Relaxed surfaces of LiPt6Zn2 (P42/mnm)

Miller indices refer to the conventional cell with roughly a = 8.1 Å, c = 3.9 Å. A slab's termination, or an adsorbate's site, needn't be the most stable one. Unless it was free, the lattice is the bulk crystal's, which may come from another functional.

A (301) slab (8 Li, 48 Pt and 16 Zn atoms), relaxed in RPBE:
72
Lattice="8.2896 0 0 0 14.4718 0 0 0 21.1358" pbc="T T F"
Li 8.257 6.505 6.939
Li 4.178 13.741 6.939
Zn 5.539 1.774 7.126
Zn 6.895 9.01 7.126
Pt 2.803 1.701 7.248
Pt 8.276 1.684 7.207
Zn 1.426 4.052 7.201
Pt 4.133 4.099 7.187
Pt 6.873 4.11 7.204
Pt 2.706 6.52 7.229
Pt 5.496 6.504 7.214
Pt 1.342 8.937 7.248
Pt 4.158 8.92 7.207
Pt 0.012 11.335 7.187
Zn 2.718 11.288 7.201
Pt 5.561 11.346 7.204
Pt 6.938 13.74 7.214
Pt 1.439 13.756 7.229
Pt 5.399 0.157 9.282
Pt 7.035 7.393 9.282
Zn 2.717 0.081 9.416
Li 4.141 2.533 9.395
Zn 5.543 4.921 9.431
Pt 0.017 4.965 9.36
Zn 1.427 7.317 9.416
Li 0.004 9.769 9.395
Pt 4.127 12.2 9.36
Zn 6.891 12.157 9.431
Pt 1.434 2.5 9.518
Pt 6.89 2.482 9.465
Pt 2.833 4.891 9.523
Pt 2.711 9.736 9.518
Pt 5.544 9.718 9.465
Pt 1.312 12.127 9.523
Pt 8.253 0.053 9.576
Pt 4.181 7.289 9.576
Pt 4.108 0.928 11.559
Pt 5.457 3.325 11.612
Pt 6.855 5.716 11.618
Pt 0.037 8.164 11.559
Pt 6.978 10.561 11.612
Pt 5.579 12.952 11.618
Zn 6.862 0.9 11.72
Zn 2.746 3.295 11.705
Pt 1.4 5.734 11.67
Li 4.149 5.683 11.741
Zn 5.572 8.136 11.72
Zn 1.398 10.531 11.705
Li 8.285 12.919 11.741
Pt 2.745 12.97 11.67
Pt 8.272 3.252 11.776
Pt 4.162 10.488 11.776
Pt 1.254 0.823 11.854
Pt 2.891 8.059 11.854
Pt 2.793 1.712 13.922
Pt 5.584 1.696 13.907
Pt 1.416 4.106 13.932
Pt 4.157 4.117 13.949
Zn 6.863 4.164 13.935
Pt 0.013 6.532 13.929
Pt 5.487 6.515 13.888
Pt 1.352 8.948 13.922
Pt 6.851 8.932 13.907
Pt 2.729 11.342 13.932
Zn 5.571 11.4 13.935
Pt 8.277 11.353 13.949
Pt 4.131 13.768 13.929
Pt 6.948 13.751 13.888
Zn 2.75 6.442 14.01
Zn 1.394 13.678 14.01
Li 0.033 1.711 14.197
Li 4.112 8.947 14.197

A (301) slab with H added as an adsorbate (1 H, 8 Li, 48 Pt and 16 Zn atoms), relaxed in RPBE with the first 36 atoms held:
73
Lattice="8.2896 0 0 0 14.4718 0 0 0 21.1358" pbc="T T F"
Li 8.257 6.505 5.689
Li 4.178 13.741 5.689
Zn 5.539 1.774 5.876
Pt 4.133 4.099 5.937
Zn 6.895 9.01 5.876
Pt 0.012 11.335 5.937
Pt 2.803 1.701 5.998
Pt 8.276 1.684 5.957
Zn 1.426 4.052 5.951
Pt 6.873 4.11 5.954
Pt 2.706 6.52 5.979
Pt 5.496 6.504 5.964
Pt 1.342 8.937 5.998
Pt 4.158 8.92 5.957
Zn 2.718 11.288 5.951
Pt 5.561 11.346 5.954
Pt 6.938 13.74 5.964
Pt 1.439 13.756 5.979
Pt 5.399 0.157 8.032
Pt 7.035 7.393 8.032
Li 4.141 2.533 8.145
Pt 0.017 4.965 8.11
Li 0.004 9.769 8.145
Pt 4.127 12.2 8.11
Zn 2.717 0.081 8.166
Pt 6.89 2.482 8.215
Zn 5.543 4.921 8.181
Zn 1.427 7.317 8.166
Pt 5.544 9.718 8.215
Zn 6.891 12.157 8.181
Pt 8.253 0.053 8.326
Pt 1.434 2.5 8.268
Pt 2.833 4.891 8.273
Pt 4.181 7.289 8.326
Pt 2.711 9.736 8.268
Pt 1.312 12.127 8.273
Pt 4.11 0.929 10.306
Pt 0.026 8.163 10.315
Zn 2.745 3.297 10.449
Pt 5.453 3.325 10.355
Pt 1.396 5.74 10.418
Pt 6.839 5.717 10.378
Zn 1.396 10.531 10.45
Pt 6.978 10.556 10.362
Pt 5.579 12.949 10.367
Pt 2.746 12.972 10.417
Zn 6.865 0.901 10.47
Pt 8.268 3.255 10.522
Li 4.139 5.69 10.501
Zn 5.576 8.125 10.493
Pt 4.164 10.487 10.523
Li 8.287 12.922 10.49
Pt 1.257 0.826 10.602
Pt 2.885 8.064 10.603
Pt 6.948 13.75 12.638
Pt 2.797 1.716 12.667
Pt 5.58 1.691 12.653
Pt 1.425 4.105 12.673
Pt 4.167 4.118 12.687
Zn 6.859 4.165 12.675
Pt 0.024 6.518 12.661
Pt 5.445 6.506 12.738
Pt 1.338 8.948 12.666
Pt 6.819 8.972 12.718
Pt 2.709 11.35 12.675
Zn 5.558 11.414 12.688
Pt 8.269 11.352 12.692
Pt 4.127 13.765 12.678
Zn 2.74 6.449 12.777
Zn 1.391 13.688 12.757
Li 0.031 1.717 12.94
Li 4.082 8.967 12.955
H 5.831 7.988 13.718

A (301) slab with H added as an adsorbate (1 H, 8 Li, 48 Pt and 16 Zn atoms), relaxed in RPBE with the first 36 atoms held:
73
Lattice="8.2896 0 0 0 14.4718 0 0 0 21.1358" pbc="T T F"
Li 8.257 6.505 5.689
Li 4.178 13.741 5.689
Zn 5.539 1.774 5.876
Pt 4.133 4.099 5.937
Zn 6.895 9.01 5.876
Pt 0.012 11.335 5.937
Pt 2.803 1.701 5.998
Pt 8.276 1.684 5.957
Zn 1.426 4.052 5.951
Pt 6.873 4.11 5.954
Pt 2.706 6.52 5.979
Pt 5.496 6.504 5.964
Pt 1.342 8.937 5.998
Pt 4.158 8.92 5.957
Zn 2.718 11.288 5.951
Pt 5.561 11.346 5.954
Pt 6.938 13.74 5.964
Pt 1.439 13.756 5.979
Pt 5.399 0.157 8.032
Pt 7.035 7.393 8.032
Li 4.141 2.533 8.145
Pt 0.017 4.965 8.11
Li 0.004 9.769 8.145
Pt 4.127 12.2 8.11
Zn 2.717 0.081 8.166
Pt 6.89 2.482 8.215
Zn 5.543 4.921 8.181
Zn 1.427 7.317 8.166
Pt 5.544 9.718 8.215
Zn 6.891 12.157 8.181
Pt 8.253 0.053 8.326
Pt 1.434 2.5 8.268
Pt 2.833 4.891 8.273
Pt 4.181 7.289 8.326
Pt 2.711 9.736 8.268
Pt 1.312 12.127 8.273
Pt 4.119 0.93 10.31
Pt 0.037 8.168 10.307
Pt 5.459 3.33 10.363
Pt 1.408 5.737 10.421
Pt 6.862 5.718 10.367
Pt 6.985 10.578 10.362
Pt 2.759 12.971 10.417
Pt 5.62 12.981 10.401
Zn 6.872 0.905 10.479
Zn 2.75 3.303 10.455
Pt 8.277 3.252 10.527
Li 4.152 5.691 10.488
Zn 5.579 8.143 10.466
Zn 1.405 10.538 10.456
Pt 4.176 10.503 10.52
Li 0.014 12.924 10.498
Pt 1.267 0.828 10.602
Pt 2.894 8.068 10.601
Pt 5.491 6.524 12.633
Pt 2.798 1.718 12.667
Pt 5.58 1.728 12.661
Pt 1.414 4.107 12.684
Pt 4.153 4.136 12.693
Zn 6.867 4.17 12.686
Pt 0.016 6.532 12.68
Pt 6.861 8.93 12.655
Pt 1.358 8.954 12.666
Pt 0.002 11.342 12.699
Pt 2.748 11.347 12.679
Zn 5.598 11.419 12.676
Pt 4.143 13.777 12.669
Pt 6.985 13.798 12.725
Zn 2.747 6.451 12.755
Zn 1.417 13.684 12.758
Li 4.124 8.957 12.945
Li 0.034 1.697 13.003
H 7.642 14.278 14.102

A (301) slab with O2H added as an adsorbate (1 H, 8 Li, 2 O, 48 Pt and 16 Zn atoms), relaxed in RPBE with the first 36 atoms held:
75
Lattice="8.2896 0 0 0 14.4718 0 0 0 21.1358" pbc="T T F"
Li 8.257 6.505 5.689
Li 4.178 13.741 5.689
Zn 5.539 1.774 5.876
Pt 4.133 4.099 5.937
Zn 6.895 9.01 5.876
Pt 0.012 11.335 5.937
Pt 2.803 1.701 5.998
Pt 8.276 1.684 5.957
Zn 1.426 4.052 5.951
Pt 6.873 4.11 5.954
Pt 2.706 6.52 5.979
Pt 5.496 6.504 5.964
Pt 1.342 8.937 5.998
Pt 4.158 8.92 5.957
Zn 2.718 11.288 5.951
Pt 5.561 11.346 5.954
Pt 6.938 13.74 5.964
Pt 1.439 13.756 5.979
Pt 5.399 0.157 8.032
Pt 7.035 7.393 8.032
Li 4.141 2.533 8.145
Pt 0.017 4.965 8.11
Li 0.004 9.769 8.145
Pt 4.127 12.2 8.11
Zn 2.717 0.081 8.166
Pt 6.89 2.482 8.215
Zn 5.543 4.921 8.181
Zn 1.427 7.317 8.166
Pt 5.544 9.718 8.215
Zn 6.891 12.157 8.181
Pt 8.253 0.053 8.326
Pt 1.434 2.5 8.268
Pt 2.833 4.891 8.273
Pt 4.181 7.289 8.326
Pt 2.711 9.736 8.268
Pt 1.312 12.127 8.273
Pt 4.112 0.929 10.299
Pt 0.033 8.168 10.305
Zn 2.749 3.303 10.443
Pt 5.456 3.332 10.35
Pt 1.402 5.738 10.416
Pt 6.861 5.716 10.366
Zn 1.406 10.532 10.449
Pt 6.982 10.573 10.356
Pt 2.748 12.971 10.422
Pt 5.607 12.971 10.398
Zn 6.875 0.9 10.478
Pt 8.276 3.24 10.538
Li 4.152 5.691 10.489
Zn 5.577 8.137 10.47
Pt 4.17 10.488 10.508
Li 0.017 12.93 10.517
Pt 1.249 0.814 10.632
Pt 2.891 8.061 10.599
Pt 2.82 1.738 12.643
Pt 5.583 1.724 12.635
Pt 5.499 6.52 12.64
Pt 1.439 4.119 12.671
Pt 4.174 4.139 12.692
Zn 6.878 4.169 12.671
Pt 0.022 6.529 12.679
Pt 1.36 8.944 12.67
Pt 6.862 8.917 12.66
Pt 0 11.319 12.665
Pt 2.748 11.329 12.676
Zn 5.566 11.364 12.669
Pt 6.877 13.711 12.662
Pt 4.119 13.786 12.673
Zn 2.757 6.451 12.757
Li 4.123 8.939 12.944
Zn 1.502 13.698 12.864
Li 0.071 1.731 13.21
O 8.234 14.045 14.268
O 8.219 0.94 15.003
H 7.354 0.861 15.451

A (301) slab with O2H added as an adsorbate (1 H, 8 Li, 2 O, 48 Pt and 16 Zn atoms), relaxed in RPBE with the first 36 atoms held:
75
Lattice="8.2896 0 0 0 14.4718 0 0 0 21.1358" pbc="T T F"
Li 8.257 6.505 5.689
Li 4.178 13.741 5.689
Zn 5.539 1.774 5.876
Pt 4.133 4.099 5.937
Zn 6.895 9.01 5.876
Pt 0.012 11.335 5.937
Pt 2.803 1.701 5.998
Pt 8.276 1.684 5.957
Zn 1.426 4.052 5.951
Pt 6.873 4.11 5.954
Pt 2.706 6.52 5.979
Pt 5.496 6.504 5.964
Pt 1.342 8.937 5.998
Pt 4.158 8.92 5.957
Zn 2.718 11.288 5.951
Pt 5.561 11.346 5.954
Pt 6.938 13.74 5.964
Pt 1.439 13.756 5.979
Pt 5.399 0.157 8.032
Pt 7.035 7.393 8.032
Li 4.141 2.533 8.145
Pt 0.017 4.965 8.11
Li 0.004 9.769 8.145
Pt 4.127 12.2 8.11
Zn 2.717 0.081 8.166
Pt 6.89 2.482 8.215
Zn 5.543 4.921 8.181
Zn 1.427 7.317 8.166
Pt 5.544 9.718 8.215
Zn 6.891 12.157 8.181
Pt 8.253 0.053 8.326
Pt 1.434 2.5 8.268
Pt 2.833 4.891 8.273
Pt 4.181 7.289 8.326
Pt 2.711 9.736 8.268
Pt 1.312 12.127 8.273
Pt 4.109 0.933 10.306
Zn 2.748 3.301 10.444
Pt 5.457 3.326 10.359
Pt 6.85 5.714 10.36
Pt 1.404 5.752 10.408
Pt 8.264 8.157 10.387
Zn 1.391 10.527 10.441
Pt 6.962 10.571 10.373
Pt 2.742 12.978 10.414
Pt 5.578 12.96 10.366
Zn 6.862 0.911 10.466
Pt 8.271 3.258 10.518
Li 4.148 5.687 10.486
Zn 5.543 8.145 10.487
Pt 4.166 10.505 10.536
Li 8.285 12.928 10.484
Pt 1.254 0.831 10.602
Pt 2.885 8.075 10.6
Pt 5.501 6.455 12.636
Pt 6.954 13.773 12.632
Pt 2.796 1.715 12.67
Pt 5.583 1.697 12.659
Pt 1.43 4.092 12.668
Pt 4.157 4.102 12.694
Zn 6.875 4.142 12.688
Zn 2.773 6.432 12.745
Pt 0.063 6.483 12.68
Pt 6.929 8.848 12.684
Pt 1.388 8.959 12.667
Pt 2.698 11.365 12.662
Pt 8.275 11.377 12.666
Zn 5.518 11.514 12.727
Pt 4.113 13.79 12.679
Zn 1.383 13.696 12.757
Li 0.035 1.72 12.95
Li 4.072 8.942 13.144
O 5.557 9.747 14.04
O 5.84 9.672 15.496
H 6.605 10.28 15.565

A (301) slab with O2H added as an adsorbate (1 H, 8 Li, 2 O, 48 Pt and 16 Zn atoms), relaxed in RPBE with the first 36 atoms held:
75
Lattice="8.2896 0 0 0 14.4718 0 0 0 21.1358" pbc="T T F"
Li 8.257 6.505 5.689
Li 4.178 13.741 5.689
Zn 5.539 1.774 5.876
Pt 4.133 4.099 5.937
Zn 6.895 9.01 5.876
Pt 0.012 11.335 5.937
Pt 2.803 1.701 5.998
Pt 8.276 1.684 5.957
Zn 1.426 4.052 5.951
Pt 6.873 4.11 5.954
Pt 2.706 6.52 5.979
Pt 5.496 6.504 5.964
Pt 1.342 8.937 5.998
Pt 4.158 8.92 5.957
Zn 2.718 11.288 5.951
Pt 5.561 11.346 5.954
Pt 6.938 13.74 5.964
Pt 1.439 13.756 5.979
Pt 5.399 0.157 8.032
Pt 7.035 7.393 8.032
Li 4.141 2.533 8.145
Pt 0.017 4.965 8.11
Li 0.004 9.769 8.145
Pt 4.127 12.2 8.11
Zn 2.717 0.081 8.166
Pt 6.89 2.482 8.215
Zn 5.543 4.921 8.181
Zn 1.427 7.317 8.166
Pt 5.544 9.718 8.215
Zn 6.891 12.157 8.181
Pt 8.253 0.053 8.326
Pt 1.434 2.5 8.268
Pt 2.833 4.891 8.273
Pt 4.181 7.289 8.326
Pt 2.711 9.736 8.268
Pt 1.312 12.127 8.273
Pt 4.108 0.933 10.306
Zn 2.745 3.298 10.443
Pt 5.455 3.325 10.358
Pt 6.848 5.713 10.36
Pt 1.399 5.755 10.406
Pt 8.255 8.159 10.409
Zn 1.39 10.529 10.442
Pt 6.96 10.568 10.378
Pt 2.744 12.974 10.413
Pt 5.579 12.959 10.364
Zn 6.861 0.913 10.461
Pt 8.271 3.256 10.514
Li 4.144 5.683 10.483
Zn 5.543 8.138 10.477
Pt 4.169 10.504 10.539
Li 8.288 12.924 10.481
Pt 1.254 0.829 10.603
Pt 2.879 8.076 10.602
Pt 5.503 6.424 12.631
Pt 6.969 13.786 12.618
Pt 2.797 1.71 12.672
Pt 5.582 1.695 12.659
Pt 1.426 4.084 12.666
Pt 4.152 4.093 12.693
Zn 6.879 4.126 12.686
Zn 2.772 6.425 12.738
Pt 0.072 6.474 12.687
Pt 6.889 8.848 12.704
Pt 1.371 8.963 12.671
Pt 2.712 11.353 12.668
Pt 8.278 11.373 12.661
Zn 5.547 11.524 12.731
Pt 4.116 13.787 12.674
Zn 1.391 13.685 12.752
Li 0.039 1.716 12.952
Li 4.123 8.939 13.034
O 5.631 9.075 14.303
O 5.614 10.56 14.774
H 4.743 10.583 15.225
